Relaxed crystal structures

La6In2O (Fm-3m), relaxed in r2SCAN+rVV10:
{"group": "Fm-3m", "cell": {"a": 10.192}, "sites": [["La", "24e", 0.2472, 0, 0], ["In", "8c", 0.25, 0.25, 0.25], ["O", "4a", 0, 0, 0]]}

Y6Co2In (Immm), relaxed in r2SCAN+rVV10:
{"group": "Immm", "cell": {"a": 9.512, "b": 9.658, "c": 9.98}, "sites": [["Y", "8l", 0, 0.287, 0.2283], ["Y", "8m", 0.2016, 0, 0.1833], ["Y", "8n", 0.2891, 0.3136, 0], ["Co", "4g", 0, 0.1154, 0], ["Co", "4i", 0, 0, 0.3919], ["In", "2b", 0, 0.5, 0.5], ["In", "2d", 0.5, 0, 0.5]]}

Gd2In3Sn3 (Pmmm), relaxed in r2SCAN+rVV10:
{"group": "Pmmm", "cell": {"a": 4.653, "b": 4.734, "c": 9.087}, "sites": [["Gd", "2q", 0, 0, 0.2533], ["In", "1e", 0, 0.5, 0], ["In", "2t", 0.5, 0.5, 0.2468], ["Sn", "1b", 0.5, 0, 0], ["Sn", "1d", 0.5, 0, 0.5], ["Sn", "1g", 0, 0.5, 0.5]]}

EuZnIn3 (I4mm), relaxed in r2SCAN+rVV10:
{"group": "I4mm", "cell": {"a": 4.535, "c": 11.96}, "sites": [["Eu", "2a", 0, 0, 0], ["Zn", "2a", 0, 0, 0.3938], ["In", "2a", 0, 0, 0.6081], ["In", "4b", 0, 0.5, 0.2653]]}

EuZnSn3 (I4mm), relaxed in r2SCAN+rVV10:
{"group": "I4mm", "cell": {"a": 5.087, "c": 10.3}, "sites": [["Eu", "2a", 0, 0, 0], ["Zn", "2a", 0, 0, 0.3469], ["Sn", "2a", 0, 0, 0.5988], ["Sn", "4b", 0, 0.5, 0.2485]]}

BiNi2InO6 (R3), relaxed in r2SCAN+rVV10:
{"group": "R3", "cell": {"a": 5.299, "c": 13.98}, "sites": [["Bi", "3a", 0, 0, 0], ["Ni", "3a", 0, 0, 0.2077], ["Ni", "3a", 0, 0, 0.7064], ["In", "3a", 0, 0, 0.4948], ["O", "9b", 0.0465, 0.3544, 0.2769], ["O", "9b", 0.051, 0.6947, 0.7756]]}

Ni2InSbO6 (R3), relaxed in r2SCAN+rVV10:
{"group": "R3", "cell": {"a": 5.206, "c": 13.978}, "sites": [["Sb", "3a", 0, 0, 0], ["Ni", "3a", 0, 0, 0.2025], ["Ni", "3a", 0, 0, 0.697], ["In", "3a", 0, 0, 0.4908], ["O", "9b", 0.0154, 0.357, 0.2687], ["O", "9b", 0.0508, 0.684, 0.7633]]}

Th2Co2In (Cmmm), relaxed in r2SCAN+rVV10:
{"group": "Cmmm", "cell": {"a": 3.885, "b": 14.885, "c": 3.652}, "sites": [["Th", "4i", 0, 0.1466, 0], ["Co", "4j", 0, 0.3171, 0.5], ["In", "2c", 0.5, 0, 0.5]]}

Th2Co2In (P4/mbm), relaxed in r2SCAN+rVV10:
{"group": "P4/mbm", "cell": {"a": 7.485, "c": 3.654}, "sites": [["Th", "4h", 0.1691, 0.6691, 0.5], ["Co", "4g", 0.3691, 0.8691, 0], ["In", "2a", 0, 0, 0]]}

EuZnIn2Sn (I4mm), relaxed in r2SCAN+rVV10:
{"group": "I4mm", "cell": {"a": 4.697, "c": 11.473}, "sites": [["Eu", "2a", 0, 0, 0], ["Zn", "2a", 0, 0, 0.3721], ["Sn", "2a", 0, 0, 0.5959], ["In", "4b", 0, 0.5, 0.2563]]}
